Relaxed crystal structures

Sc2GaTe (Cmcm), relaxed in r2SCAN+rVV10:
{"group": "Cmcm", "cell": {"a": 4.08, "b": 22.168, "c": 3.946}, "sites": [["Sc", "4c", 0, 0.06, 0.25], ["Sc", "4c", 0, 0.3374, 0.25], ["Ga", "4c", 0, 0.4615, 0.25], ["Te", "4c", 0, 0.1924, 0.25]]}

Sc7Ru2Te2 (Imm2), relaxed in r2SCAN+rVV10:
{"group": "Imm2", "cell": {"a": 3.758, "b": 14.755, "c": 8.627}, "sites": [["Sc", "2a", 0, 0, 0], ["Sc", "4d", 0, 0.1356, 0.4118], ["Sc", "4d", 0, 0.3167, 0.6273], ["Sc", "4d", 0, 0.3473, 0.255], ["Ru", "4d", 0, 0.2369, 0.9378], ["Te", "2a", 0, 0, 0.6629], ["Te", "2b", 0, 0.5, 0.7619]]}

ScInTe3 (P3m1), relaxed in r2SCAN+rVV10:
{"group": "P3m1", "cell": {"a": 4.281, "c": 10.497}, "sites": [["Te", "1a", 0, 0, 0], ["Sc", "1b", "1/3", "2/3", 0.1416], ["Te", "1c", "2/3", "1/3", 0.3012], ["In", "1c", "2/3", "1/3", 0.5622], ["Te", "1b", "1/3", "2/3", 0.6906]]}

Sc2Te3 (P3m1), relaxed in r2SCAN+rVV10:
{"group": "P3m1", "cell": {"a": 4.26, "c": 10.67}, "sites": [["Te", "1a", 0, 0, 0], ["Sc", "1b", "1/3", "2/3", 0.1389], ["Te", "1c", "2/3", "1/3", 0.3028], ["Sc", "1c", "2/3", "1/3", 0.558], ["Te", "1b", "1/3", "2/3", 0.6833]]}

Sc2Te3 (P-3m1), relaxed in r2SCAN+rVV10:
{"group": "P-3m1", "cell": {"a": 4.126, "c": 10.363}, "sites": [["Te", "1a", 0, 0, 0], ["Sc", "2d", "1/3", "2/3", 0.1834], ["Te", "2d", "1/3", "2/3", 0.669]]}

Sc4SnTe4 (C2/m), relaxed in r2SCAN+rVV10:
{"group": "C2/m", "cell": {"a": 13.819, "b": 4.119, "c": 10.163, "beta": 120.08}, "sites": [["Sc", "4i", 0.1973, 0, 0.3013], ["Sc", "4i", 0.4034, 0, 0.0989], ["Sn", "2a", 0, 0, 0], ["Te", "4i", 0.1978, 0, 0.7984], ["Te", "4i", 0.3989, 0, 0.5986]]}
